Relaxed surfaces of Y3IrTe2 (C2/m)

Miller indices refer to the conventional cell with roughly a = 7.3 Å, b = 12.7 Å, c = 7.5 Å, beta = 109.0°. A slab's termination, or an adsorbate's site, needn't be the most stable one. Unless it was free, the lattice is the bulk crystal's, which may come from another functional.

A (010) slab (4 Ir, 8 Te and 12 Y atoms), relaxed in RPBE with the first 8 atoms held:
24
Lattice="7.4159 0 0 -2.5188 7.2898 0 0 0 26.1325" pbc="T T F"
Te 3.708 0 12.06
Y 0.992 1.54 12.06
Te -1.259 3.645 12.06
Y 3.905 5.749 12.06
Te 2.449 3.645 14.072
Ir 0 0 14.218
Y 5.05 1.58 14.411
Y -0.153 5.709 14.411
Te -1.259 3.645 7.446
Ir 3.708 0 7.75
Y 1.275 1.534 8.124
Y 3.622 5.755 8.124
Y 4.985 1.572 9.542
Y -0.088 5.718 9.542
Ir 0 0 9.893
Te 2.449 3.645 9.988
Ir 3.708 0 16.335
Y 1.329 1.558 16.294
Y 3.568 5.732 16.294
Te -1.259 3.645 16.475
Y 4.767 1.59 18.177
Y 0.13 5.7 18.177
Te 2.449 3.645 18.582
Te 0 0 18.806

A (010) slab with N added as an adsorbate (4 Ir, 1 N, 8 Te and 12 Y atoms), relaxed in RPBE with the first 16 atoms held:
25
Lattice="7.4159 0 0 -2.5188 7.2898 0 0 0 26.1325" pbc="T T F"
Te 0 0 6.076
Te 2.449 3.645 6.301
Y 4.767 1.59 6.705
Y 0.13 5.7 6.705
Te -1.259 3.645 8.407
Ir 3.708 0 8.547
Y 1.329 1.558 8.589
Y 3.568 5.732 8.589
Y 5.05 1.58 10.471
Y -0.153 5.709 10.471
Ir 0 0 10.664
Te 2.449 3.645 10.81
Te 3.708 0 12.822
Y 0.992 1.54 12.822
Te -1.259 3.645 12.822
Y 3.905 5.749 12.822
Ir 7.258 0.069 14.863
Te 2.249 3.756 14.998
Y -0.401 5.84 15.159
Y 4.692 1.724 15.921
N 6.44 0.687 16.795
Y 0.983 1.615 16.902
Y 3.329 5.936 16.973
Ir 0.606 7.234 17.282
Te 5.876 4.214 17.637

A (010) slab with N added as an adsorbate (4 Ir, 1 N, 8 Te and 12 Y atoms), relaxed in RPBE with the first 16 atoms held:
25
Lattice="7.4159 0 0 -2.5188 7.2898 0 0 0 26.1325" pbc="T T F"
Te -1.259 3.645 6.196
Ir 3.708 0 6.5
Y 1.275 1.534 6.874
Y 3.622 5.755 6.874
Y 4.985 1.572 8.292
Y -0.088 5.718 8.292
Ir 0 0 8.643
Te 2.449 3.645 8.738
Te 3.708 0 10.81
Y 0.992 1.54 10.81
Te -1.259 3.645 10.81
Y 3.905 5.749 10.81
Te 2.449 3.645 12.822
Ir 0 0 12.968
Y 5.05 1.58 13.161
Y -0.153 5.709 13.161
Ir 3.685 0.034 14.976
Y 3.43 5.817 14.957
Te 6.038 3.707 15.221
Y 1.243 1.666 15.48
N 2.771 0.69 16.819
Y 4.488 1.861 17.125
Y -0.211 5.925 17.06
Te 2.215 4.022 17.414
Te 6.95 0.067 17.632

A (010) slab (4 Ir, 8 Te and 12 Y atoms), relaxed in RPBE with the first 16 atoms held:
24
Lattice="7.4159 0 0 -2.5188 7.2898 0 0 0 26.1325" pbc="T T F"
Te 0 0 6.076
Te 2.449 3.645 6.301
Y 4.767 1.59 6.705
Y 0.13 5.7 6.705
Te -1.259 3.645 8.407
Ir 3.708 0 8.547
Y 1.329 1.558 8.589
Y 3.568 5.732 8.589
Y 5.05 1.58 10.471
Y -0.153 5.709 10.471
Ir 0 0 10.664
Te 2.449 3.645 10.81
Te 3.708 0 12.822
Y 0.992 1.54 12.822
Te -1.259 3.645 12.822
Y 3.905 5.749 12.822
Te 2.449 3.648 14.894
Ir -0.001 0.001 14.99
Y 4.988 1.57 15.342
Y -0.09 5.723 15.347
Y 1.282 1.536 16.758
Y 3.629 5.753 16.759
Ir 3.709 0.001 17.138
Te 6.152 3.647 17.437
